Relaxed structures from a DFT study of these cases:
- Al on Ga's site with added H near the interface of amorphous HfO2 on amorphous InGaZnO4
- Al on Ga's site near the interface of amorphous HfO2 on amorphous InGaZnO4

They can include metastable forms and reference structures, such as a clean host or a free molecule. Learned potentials proposed many of the starting structures, and made any amorphous part.

A periodic cell (AlGa19HHf40In20O160Zn20, charge +1), relaxed in r2SCAN:
261
Lattice="11 0 0 0 11 0 0 0 26.3517" pbc="T T T"
O 7.875 1.046 0.059
O 6.055 8.4 0.108
In 1.726 9.32 0.231
O 4.382 5.707 0.433
O 5.189 0.084 0.466
Ga 0.879 4.337 0.721
O 3.44 8.269 0.666
In 9.535 2.162 0.888
O 10.393 5.604 0.89
Zn 5.24 2.022 0.988
O 0.214 7.969 1.122
O 7.639 9.777 1.534
Zn 6.983 7.498 1.59
O 7.19 5.429 1.678
In 4.851 9.563 1.82
In 1.896 1.043 1.909
In 9.705 9.558 1.861
O 0.753 10.297 1.857
O 0.763 2.84 1.988
O 1.851 5.36 1.998
Zn 7.269 0.594 2.07
O 3.67 2.157 2.2
Ga 9.003 5.512 2.228
In 3.642 6.601 2.195
O 8.789 7.453 2.31
O 6.621 2.421 2.357
Ga 0.658 6.771 2.473
O 9.235 3.668 2.64
O 9.253 0.875 2.66
O 5.362 7.742 2.787
O 3.218 10.446 2.837
Zn 2.963 3.779 2.902
Zn 6.187 4.213 2.864
O 1.997 7.822 3.137
O 5.863 10.854 3.413
O 4.525 4.887 3.478
O 10.468 5.932 3.647
Ga 1.639 9.612 3.579
Zn 4.253 0.944 3.709
Zn 8.154 2.446 3.83
In 0.113 3.847 3.79
O 10.33 9.29 3.932
O 1.242 0.603 4.105
O 7.667 5.968 4.53
In 9.121 7.598 4.513
In 10.205 0.374 4.593
O 2.006 3.98 4.597
In 5.79 7.149 4.747
Ga 6.847 10.358 4.857
O 3.682 6.8 4.986
O 7.284 8.625 5.005
O 6.805 3.23 5.053
O 10.212 2.622 5.192
O 8.189 0.642 5.251
O 3.764 1.725 5.402
O 2.08 9.416 5.452
In 3.657 4.781 5.569
Ga 7.275 4.787 5.885
In 2.05 0.607 6.088
Zn 5.462 2.133 6.067
Ga 3.012 7.995 6.159
O 5.653 5.572 6.345
O 5.999 0.062 6.362
O 9.931 7.511 6.469
O 10.977 10.735 6.503
Zn 0.406 8.795 6.735
O 4.763 8.452 6.757
Ga 10.661 3.027 6.932
Ga 7.764 0.954 7.093
O 0.107 4.742 7.403
O 8.355 4.886 7.388
O 1.819 7.415 7.422
Ga 9.799 6.066 7.541
Ga 4.902 10.121 7.505
O 1.027 1.906 7.609
O 3.286 4.462 7.606
O 6.487 2.224 7.719
Zn 5.595 6.952 7.734
O 3.174 10.737 7.724
O 9.222 2.149 7.779
Zn 1.756 5.595 8.105
O 8.483 10.582 8.106
In 10.435 0.374 8.446
O 7.22 7.271 8.724
O 0.637 9.512 8.839
In 7.825 3.46 8.91
Zn 2.105 2.299 9.114
O 5.765 10.387 9.095
Ga 4.238 4.538 9.255
O 4.525 6.439 9.271
O 10.284 6.612 9.305
In 7.627 9.178 9.302
Ga 2.399 10.017 9.269
Zn 5.535 1.383 9.43
O 3.983 2.684 9.577
O 6.118 4.475 10.008
Ga 10.977 8.225 9.996
O 3.652 8.901 10.009
O 2.384 5.43 10.132
O 2.201 0.497 10.29
O 7.195 1.974 10.281
O 10.109 0.802 10.435
O 9.023 3.943 10.601
In 6.326 6.588 10.565
Ga 3.16 7.148 10.562
O 9.408 8.964 10.668
Ga 9.613 5.674 10.768
O 1.347 2.793 10.884
O 6.549 8.784 11.127
Ga 4.958 9.856 11.077
O 1.399 7.937 11.155
O 5.123 0.686 11.336
In 8.297 0.677 11.379
Zn 0.717 0.909 11.528
In 3.453 1.858 11.579
Ga 1.673 4.428 11.641
O 8.169 6.404 11.629
Zn 6.731 3.341 11.693
H 10.656 9.792 11.815
O 10.971 5.238 11.917
O 4.548 6.755 11.899
O 3.453 3.922 12.172
In 9.8 3.267 12.507
O 0.299 9.941 12.54
In 8.532 8.377 12.563
O 4.236 9.444 12.75
O 7.874 2.151 12.916
Ga 4.443 5.226 12.897
Al 1.06 8.256 12.973
O 8.242 10.472 13.025
O 6.155 4.509 13.147
O 10.729 1.563 13.165
O 2.557 1.019 13.258
O 1.96 6.69 13.415
O 10.439 7.542 13.353
Zn 5.47 8.242 13.482
O 1.102 3.897 13.585
Zn 7.688 5.767 13.747
O 7.164 7.601 13.863
O 9.334 4.634 14.004
Zn 10.17 10.785 13.951
Hf 0.188 5.731 14.138
Zn 3.259 10.339 14.108
Hf 1.403 2.118 14.486
O 1.801 8.874 14.588
Hf 7.362 1.014 14.672
O 4.223 5.54 14.717
O 5.602 2.27 15.095
Hf 2.942 7.163 15.226
O 4.659 8.24 15.304
O 0.581 0.303 15.446
Hf 5.611 4.25 15.435
O 8.872 10.906 15.446
O 8.372 2.393 15.734
O 7.29 5.21 15.701
O 6.016 10.836 15.71
O 2.844 2.634 15.835
O 1.605 5.685 15.805
O 0.046 2.792 15.921
O 10.156 6.039 15.912
O 3.248 10.766 16.004
Hf 9.155 4.292 16.221
Hf 4.48 1.249 16.539
Hf 9.95 1.171 16.589
Hf 1.279 9.768 16.696
Hf 5.816 9.031 16.765
O 7.494 8.049 16.925
O 2.359 7.898 17.076
O 10.775 8.283 17.113
O 5.323 4.292 17.353
Hf 0.572 6.44 17.445
Hf 1.74 3.372 17.487
O 10.858 4.355 17.64
O 10.485 10.632 17.811
O 5.06 7.415 17.896
O 5.831 1.481 18.026
O 8.279 4.63 17.977
Hf 9.017 8.766 18.135
Hf 6.73 6.122 18.16
O 9.3 1.994 18.31
O 3.44 2.275 18.254
O 2.223 10.294 18.325
O 2.091 5.164 18.535
O 5.067 9.946 18.48
O 7.942 10.418 18.546
O 0.994 2.016 18.672
Hf 3.523 8.514 19.003
Hf 5.193 3.215 19.159
O 8.104 7.198 19.202
Hf 9.826 3.784 19.315
O 10.57 6.142 19.312
Hf 6.3 0.264 19.742
Hf 9.662 0.422 19.652
Hf 2.536 0.851 19.687
O 5.825 5.3 19.703
O 1.642 7.784 19.653
O 9.967 8.982 19.957
O 6.823 2.498 20.16
O 4.539 1.277 20.362
Hf 1.376 5.782 20.37
O 8.624 4.776 20.544
O 0.511 0.18 20.609
O 4.246 7.604 20.638
O 2.983 9.931 20.593
O 0.416 4.051 20.723
O 9.685 2.208 20.767
O 4.144 3.834 20.787
O 8.095 0.178 20.919
Hf 9.247 6.684 20.919
Hf 0.779 9.132 21.034
O 2.258 2.006 21.384
O 5.973 9.925 21.422
Hf 4.668 5.726 21.587
Hf 7.52 3.532 21.736
O 0.156 7.036 21.737
Hf 0.372 2.247 21.881
O 7.897 7.831 21.853
O 2.542 5.942 21.979
Hf 4.173 9.224 22.243
Hf 4.114 2.336 22.321
O 6.51 5.202 22.28
Hf 7.888 9.78 22.389
O 2.074 8.693 22.588
O 10.067 9.557 22.557
O 4.019 0.222 22.831
O 6.149 2.415 22.873
O 8.96 5.655 22.862
O 5.082 7.386 23.074
O 4.145 4.291 23.206
O 8.701 2.904 23.259
O 0.602 0.818 23.449
O 0.401 3.403 23.524
Hf 1.528 6.969 23.452
Hf 7.248 6.723 23.557
O 8.509 0.117 24.007
O 7.248 8.761 24.111
O 3.257 2.118 24.292
Hf 9.687 4.422 24.35
Hf 10.392 10.417 24.368
O 3.956 9.262 24.5
O 6.115 0.302 24.562
Hf 7.303 1.991 24.58
O 0.093 6.023 24.595
O 2.949 6.341 24.699
Hf 4.12 0.237 24.861
O 5.889 5.84 24.877
O 0.611 8.628 24.879
Hf 1.198 2.061 25.004
Hf 4 4.346 25.174
O 8.486 6.341 25.266
Hf 4.579 7.419 25.311
O 8.241 3.596 25.621
O 5.569 3.062 25.721
Hf 7.268 10.021 25.788
O 10.789 0.802 25.919
O 10.744 3.344 25.927
Hf 10.154 7.273 25.866
O 9.298 9.248 25.899
O 2.262 3.685 26.01
O 2.38 0.386 26.112
Zn 6.859 4.834 26.229

A periodic cell (AlGa19HHf40In20O160Zn20, charge +1), relaxed in r2SCAN:
261
Lattice="11 0 0 0 11 0 0 0 26.3517" pbc="T T T"
O 7.881 1.059 0.056
O 6.058 8.412 0.104
In 1.725 9.33 0.236
O 4.382 5.721 0.437
O 5.187 0.099 0.464
Ga 0.876 4.354 0.713
O 3.44 8.282 0.67
In 9.542 2.172 0.89
O 10.386 5.616 0.889
Zn 5.237 2.037 0.99
O 0.21 7.981 1.123
O 7.637 9.792 1.533
Zn 6.987 7.521 1.593
O 7.191 5.448 1.68
In 4.845 9.582 1.82
In 1.889 1.06 1.903
In 9.701 9.571 1.865
O 0.746 10.314 1.854
O 0.754 2.857 1.98
O 1.848 5.381 1.988
Zn 7.271 0.612 2.065
O 3.664 2.174 2.194
Ga 9.002 5.531 2.237
In 3.642 6.619 2.203
O 8.789 7.473 2.319
O 6.619 2.437 2.36
Ga 0.657 6.786 2.475
O 9.229 3.683 2.64
O 9.254 0.884 2.657
O 5.365 7.763 2.783
O 3.206 10.469 2.829
Zn 2.953 3.795 2.889
Zn 6.186 4.231 2.862
O 1.99 7.844 3.138
O 5.853 10.873 3.402
O 4.518 4.898 3.465
O 10.467 5.949 3.649
Ga 1.623 9.637 3.574
Zn 4.241 0.961 3.708
Zn 8.146 2.469 3.836
In 0.105 3.858 3.787
O 10.333 9.31 3.937
O 1.222 0.644 4.099
O 7.674 5.995 4.537
In 9.129 7.618 4.528
In 10.194 0.394 4.6
O 1.998 4.008 4.585
In 5.8 7.183 4.745
Ga 6.839 10.388 4.847
O 3.685 6.83 4.954
O 7.29 8.659 5.006
O 6.799 3.264 5.058
O 8.175 0.68 5.238
O 10.194 2.657 5.2
O 3.749 1.752 5.394
O 2.086 9.471 5.432
In 3.656 4.81 5.543
Ga 7.276 4.818 5.894
In 2.027 0.65 6.083
Zn 5.439 2.176 6.064
Ga 3 8.032 6.11
O 5.977 0.098 6.339
O 5.643 5.6 6.323
O 9.904 7.545 6.498
O 10.971 10.748 6.515
O 4.747 8.483 6.734
Zn 0.388 8.816 6.78
Ga 10.628 3.085 6.94
Ga 7.738 1.003 7.078
O 0.07 4.794 7.445
O 8.342 4.912 7.406
O 1.818 7.47 7.389
Ga 4.868 10.159 7.472
O 0.992 1.947 7.596
O 3.276 4.522 7.574
Ga 9.76 6.127 7.609
O 6.455 2.255 7.721
Zn 5.534 6.963 7.718
O 3.143 10.767 7.724
O 9.194 2.186 7.773
Zn 1.74 5.649 8.063
O 8.455 10.631 8.083
In 10.406 0.412 8.445
O 7.192 7.257 8.675
In 7.81 3.479 8.923
O 0.594 9.539 8.887
O 5.728 10.395 9.065
Zn 1.986 2.314 9.16
Ga 4.202 4.539 9.236
In 7.551 9.186 9.191
O 4.51 6.449 9.275
Ga 2.37 10.033 9.252
Zn 5.489 1.407 9.43
O 10.274 6.703 9.36
O 3.905 2.691 9.547
O 6.099 4.468 9.993
O 3.594 8.911 10.03
O 2.364 5.462 10.082
Ga 10.908 8.356 10.141
O 2.113 0.487 10.306
O 7.167 1.976 10.278
O 10.114 0.906 10.43
In 6.319 6.559 10.526
O 9.075 3.964 10.582
Ga 3.133 7.157 10.57
O 9.248 9.055 10.59
Ga 9.661 5.687 10.788
O 1.273 2.812 10.912
O 6.485 8.755 11.065
Ga 4.912 9.855 11.09
O 1.348 7.902 11.233
O 5.029 0.685 11.289
In 8.312 0.668 11.342
Zn 0.636 0.463 11.598
In 3.348 1.852 11.558
Ga 1.695 4.45 11.566
O 8.191 6.426 11.612
Zn 6.751 3.308 11.709
O 4.535 6.748 11.898
O 0.037 5.299 11.953
O 3.466 3.942 12.094
In 9.924 3.174 12.408
In 8.305 8.499 12.398
O 0.249 9.82 12.626
O 4.255 9.404 12.774
O 7.945 2.16 12.886
Ga 4.467 5.203 12.874
O 8.015 10.516 13.002
O 6.182 4.509 13.117
Al 1.069 8.294 13.051
O 10.784 1.478 13.174
O 2.638 0.965 13.293
O 1.939 6.688 13.49
Zn 5.456 8.159 13.501
O 1.192 3.797 13.559
O 10.395 7.5 13.593
Zn 7.795 5.739 13.666
O 7.199 7.578 13.837
Zn 10.2 10.683 13.928
O 9.428 4.55 13.955
Hf 0.34 5.523 14.179
Zn 3.318 10.296 14.153
Hf 1.434 2.01 14.488
H 10.079 7.734 14.483
Hf 7.391 0.98 14.62
O 4.26 5.516 14.698
O 1.833 8.83 14.689
O 5.637 2.258 15.066
Hf 2.977 7.115 15.288
O 4.681 8.207 15.326
Hf 5.673 4.236 15.4
O 8.937 10.873 15.376
O 0.643 0.287 15.509
O 7.368 5.171 15.607
O 8.401 2.346 15.727
O 6.061 10.823 15.709
O 2.869 2.589 15.833
O 0.061 2.787 15.894
O 1.693 5.555 15.864
O 10.234 5.986 15.877
O 3.314 10.727 16.041
Hf 9.179 4.244 16.185
Hf 4.515 1.248 16.526
Hf 9.981 1.147 16.568
Hf 1.297 9.731 16.718
Hf 5.839 9.034 16.779
O 7.516 8.04 16.913
O 2.368 7.834 17.12
O 10.777 8.242 17.075
O 5.398 4.299 17.33
Hf 1.77 3.363 17.466
Hf 0.589 6.396 17.46
O 10.878 4.329 17.643
O 10.481 10.592 17.805
O 8.299 4.629 17.938
O 5.08 7.407 17.904
O 5.848 1.474 18.024
Hf 9.034 8.753 18.138
Hf 6.739 6.11 18.172
O 9.325 1.976 18.291
O 3.47 2.29 18.252
O 2.243 10.26 18.342
O 5.094 9.928 18.503
O 7.95 10.399 18.538
O 1.026 1.978 18.628
O 2.104 5.146 18.56
Hf 3.541 8.499 19.023
Hf 5.213 3.215 19.151
O 8.111 7.193 19.205
Hf 9.822 3.773 19.302
O 10.582 6.141 19.302
Hf 9.673 0.413 19.641
Hf 6.309 0.256 19.744
Hf 2.552 0.847 19.677
O 5.836 5.294 19.707
O 1.659 7.774 19.678
O 9.982 8.961 19.958
O 6.839 2.502 20.156
O 4.554 1.275 20.358
Hf 1.382 5.771 20.383
O 8.625 4.777 20.526
O 0.52 0.173 20.6
O 2.999 9.928 20.604
O 0.412 4.04 20.712
O 4.262 7.596 20.654
O 9.695 2.198 20.752
O 4.162 3.83 20.787
O 8.108 0.168 20.908
Hf 9.255 6.684 20.92
Hf 0.791 9.129 21.04
O 2.265 2.004 21.371
O 5.983 9.927 21.432
Hf 4.67 5.719 21.599
Hf 7.526 3.542 21.736
O 0.16 7.027 21.742
Hf 0.378 2.24 21.874
O 7.908 7.832 21.854
O 2.547 5.935 21.988
Hf 4.12 2.335 22.32
O 6.514 5.207 22.284
Hf 4.182 9.229 22.256
Hf 7.898 9.782 22.389
O 2.081 8.691 22.595
O 10.077 9.559 22.557
O 4.028 0.227 22.833
O 6.155 2.42 22.868
O 8.96 5.648 22.853
O 5.09 7.39 23.086
O 4.151 4.292 23.21
O 8.708 2.902 23.25
O 0.609 0.82 23.445
O 0.405 3.404 23.514
Hf 1.531 6.969 23.459
Hf 7.249 6.73 23.56
O 8.515 0.121 24.004
O 7.255 8.768 24.11
O 3.257 2.121 24.288
Hf 9.691 4.425 24.342
Hf 10.397 10.423 24.369
O 3.961 9.27 24.504
O 6.12 0.309 24.562
Hf 7.307 1.997 24.576
O 0.094 6.026 24.598
O 2.954 6.345 24.701
Hf 4.122 0.245 24.866
O 5.891 5.844 24.882
O 0.614 8.632 24.881
Hf 1.201 2.07 24.999
Hf 4.005 4.355 25.179
O 8.488 6.352 25.258
Hf 4.582 7.426 25.318
O 8.24 3.608 25.608
O 5.57 3.068 25.72
Hf 7.272 10.03 25.786
O 10.791 0.813 25.913
O 10.745 3.354 25.92
Hf 10.155 7.281 25.867
O 9.3 9.257 25.899
O 2.263 3.694 26.008
O 2.379 0.393 26.111
Zn 6.867 4.845 26.233

A periodic cell (AlGa19HHf40In20O160Zn20, charge +1), relaxed in r2SCAN:
261
Lattice="11 0 0 0 11 0 0 0 26.3517" pbc="T T T"
O 7.905 1.043 0.043
O 6.071 8.404 0.087
In 1.725 9.335 0.23
O 4.372 5.723 0.438
O 5.191 0.095 0.475
Ga 0.871 4.348 0.721
O 3.439 8.283 0.671
In 9.549 2.16 0.904
O 10.386 5.613 0.878
Zn 5.231 2.035 1.001
O 0.21 7.981 1.117
O 7.639 9.783 1.525
Zn 6.984 7.509 1.587
O 7.186 5.437 1.68
In 4.839 9.577 1.825
In 1.889 1.049 1.924
In 9.701 9.568 1.863
O 0.746 10.308 1.852
O 0.752 2.845 1.986
O 1.843 5.372 1.994
Zn 7.266 0.601 2.055
O 3.664 2.159 2.209
Ga 9 5.521 2.223
In 3.636 6.611 2.209
O 6.637 2.43 2.342
O 8.789 7.465 2.308
Ga 0.65 6.78 2.468
O 9.231 3.674 2.637
O 9.253 0.87 2.661
O 5.363 7.755 2.779
O 3.202 10.449 2.849
Zn 2.95 3.786 2.891
Zn 6.197 4.215 2.884
O 1.985 7.832 3.133
O 5.852 10.866 3.395
O 4.517 4.887 3.461
O 10.461 5.94 3.64
Ga 1.61 9.617 3.587
Zn 4.235 0.94 3.722
Zn 8.152 2.45 3.836
In 0.101 3.854 3.793
O 10.338 9.296 3.931
O 1.222 0.618 4.109
O 7.667 5.985 4.527
In 9.126 7.604 4.518
In 10.189 0.379 4.605
O 1.994 3.996 4.585
In 5.788 7.175 4.745
Ga 6.838 10.374 4.837
O 6.78 3.255 5.03
O 3.67 6.81 4.956
O 7.289 8.645 4.993
O 8.171 0.663 5.241
O 10.185 2.641 5.193
O 3.735 1.735 5.4
In 3.661 4.788 5.541
O 2.052 9.422 5.456
Ga 7.269 4.801 5.877
In 2.016 0.628 6.097
Zn 5.431 2.156 6.059
Ga 2.995 7.998 6.136
O 5.967 0.081 6.322
O 5.641 5.585 6.315
O 9.92 7.523 6.48
O 10.955 10.748 6.514
O 4.753 8.457 6.722
Zn 0.389 8.805 6.773
Ga 10.611 3.054 6.94
Ga 7.722 0.959 7.088
O 0.049 4.769 7.423
O 8.326 4.893 7.393
O 1.837 7.434 7.442
Ga 4.874 10.132 7.465
O 0.981 1.93 7.612
O 3.277 4.459 7.565
Ga 9.743 6.108 7.592
O 6.447 2.232 7.708
Zn 5.577 6.949 7.711
O 3.143 10.734 7.716
O 9.175 2.162 7.769
Zn 1.728 5.578 8.035
O 8.445 10.59 8.097
In 10.383 0.398 8.456
O 7.199 7.237 8.704
In 7.774 3.457 8.906
O 0.585 9.54 8.854
O 5.744 10.38 9.04
Zn 2.014 2.273 9.157
Ga 4.197 4.504 9.235
O 4.493 6.425 9.224
O 10.242 6.688 9.339
In 7.539 9.166 9.261
Ga 2.368 10.011 9.252
Zn 5.477 1.342 9.437
O 3.922 2.648 9.555
O 6.069 4.48 10.007
O 3.607 8.9 10.024
O 2.342 5.375 10.059
Ga 10.89 8.339 10.088
O 2.127 0.462 10.303
O 7.133 1.958 10.277
O 10.048 0.932 10.433
Ga 3.097 7.118 10.399
O 8.988 3.973 10.576
In 6.286 6.583 10.566
O 9.259 9.039 10.62
Ga 9.611 5.692 10.774
O 1.29 2.734 10.933
O 1.361 7.933 11.145
O 6.448 8.702 11.091
Ga 4.895 9.768 11.17
O 5.031 0.6 11.315
In 8.25 0.619 11.348
Zn 0.614 0.604 11.563
In 3.379 1.803 11.567
Ga 1.681 4.377 11.593
O 8.169 6.428 11.643
Zn 6.753 3.325 11.68
O 10.995 5.216 11.896
O 4.337 6.683 11.85
O 3.474 3.884 12.112
In 9.838 3.196 12.397
In 8.598 8.44 12.55
O 0.281 9.941 12.588
H 2.839 6.782 12.708
O 7.916 2.15 12.876
Ga 4.488 5.162 12.859
O 4.286 9.365 12.894
Al 1.021 8.386 12.963
O 7.934 10.47 12.997
O 6.194 4.516 13.109
O 10.783 1.573 13.203
O 2.63 1.024 13.338
O 2.097 6.815 13.35
O 10.5 7.502 13.362
O 1.218 3.952 13.59
Zn 7.745 5.765 13.7
Zn 5.672 8.444 13.755
O 7.306 7.626 13.899
O 9.41 4.579 13.958
Zn 10.292 10.736 13.968
Hf 0.179 5.707 14.113
Zn 3.273 10.359 14.167
Hf 1.423 2.153 14.471
Hf 7.364 0.961 14.6
O 4.262 5.578 14.675
O 1.836 8.845 14.668
O 5.598 2.266 15.085
Hf 3.075 7.267 15.321
O 8.922 10.874 15.33
Hf 5.612 4.243 15.427
O 0.623 0.316 15.513
O 4.797 8.278 15.505
O 7.335 5.118 15.608
O 8.389 2.336 15.704
O 1.628 5.816 15.711
O 6.039 10.829 15.723
O 2.855 2.637 15.874
O 0.06 2.788 15.927
O 10.166 5.978 15.893
O 3.236 10.769 16.064
Hf 9.159 4.238 16.184
Hf 9.939 1.151 16.541
Hf 4.503 1.231 16.551
Hf 1.293 9.758 16.714
O 7.566 7.818 16.925
Hf 6.037 9.12 17.002
O 10.815 8.242 17.093
O 2.441 7.892 17.151
O 5.367 4.351 17.355
Hf 0.587 6.393 17.4
Hf 1.739 3.3 17.523
O 10.875 4.328 17.658
O 10.361 10.579 17.771
O 5.872 1.529 18.024
O 8.295 4.6 17.951
O 5.181 7.52 18.053
Hf 9.034 8.678 18.127
Hf 6.777 6.119 18.175
O 9.294 1.933 18.298
O 3.454 2.265 18.29
O 7.576 10.097 18.282
O 2.136 10.274 18.39
O 2.101 5.144 18.503
O 4.928 10.076 18.511
O 0.973 1.933 18.688
Hf 3.545 8.537 19.038
Hf 5.224 3.246 19.172
Hf 9.812 3.72 19.294
O 10.593 6.191 19.298
O 8.139 7.172 19.268
Hf 6.304 0.282 19.703
Hf 9.851 0.395 19.651
Hf 2.59 0.827 19.721
O 5.841 5.302 19.731
O 1.687 7.783 19.702
O 10.012 9.096 19.907
O 6.848 2.522 20.185
Hf 1.387 5.782 20.342
O 4.582 1.291 20.388
O 8.644 4.738 20.526
O 3.018 9.938 20.629
O 8.158 0.066 20.695
O 0.605 0.184 20.67
O 0.41 4.056 20.693
O 4.271 7.625 20.689
O 9.748 2.159 20.764
O 4.159 3.845 20.794
Hf 9.269 6.624 20.946
Hf 0.817 9.119 21.055
O 2.292 2.034 21.38
O 6.011 9.963 21.438
Hf 4.672 5.739 21.592
O 0.163 7.043 21.738
Hf 7.516 3.576 21.768
Hf 0.411 2.276 21.895
O 7.956 7.831 21.861
O 2.54 5.929 21.966
Hf 4.136 2.35 22.335
O 6.512 5.237 22.294
Hf 4.208 9.236 22.275
Hf 7.927 9.788 22.332
O 10.109 9.58 22.532
O 2.106 8.683 22.607
O 4.037 0.239 22.846
O 6.167 2.433 22.891
O 8.949 5.62 22.854
O 5.107 7.407 23.107
O 8.726 2.908 23.249
O 4.159 4.303 23.213
Hf 1.541 6.956 23.447
O 0.625 0.839 23.455
O 0.424 3.429 23.533
Hf 7.25 6.752 23.575
O 8.526 0.147 23.943
O 7.279 8.799 24.075
O 3.271 2.137 24.304
Hf 9.695 4.426 24.36
Hf 10.399 10.436 24.356
O 3.971 9.279 24.518
O 6.128 0.319 24.576
Hf 7.334 1.989 24.576
O 0.094 6.033 24.59
O 2.956 6.338 24.693
Hf 4.131 0.254 24.878
O 5.899 5.85 24.893
O 0.615 8.643 24.874
Hf 1.21 2.067 25.019
Hf 4.001 4.352 25.182
O 8.495 6.369 25.25
Hf 4.578 7.421 25.328
O 8.239 3.609 25.61
O 5.569 3.078 25.741
Hf 7.273 10.022 25.776
O 10.797 0.803 25.914
O 10.743 3.341 25.929
Hf 10.162 7.294 25.857
O 9.301 9.268 25.879
O 2.26 3.697 26.019
O 2.386 0.403 26.12
Zn 6.838 4.813 26.245
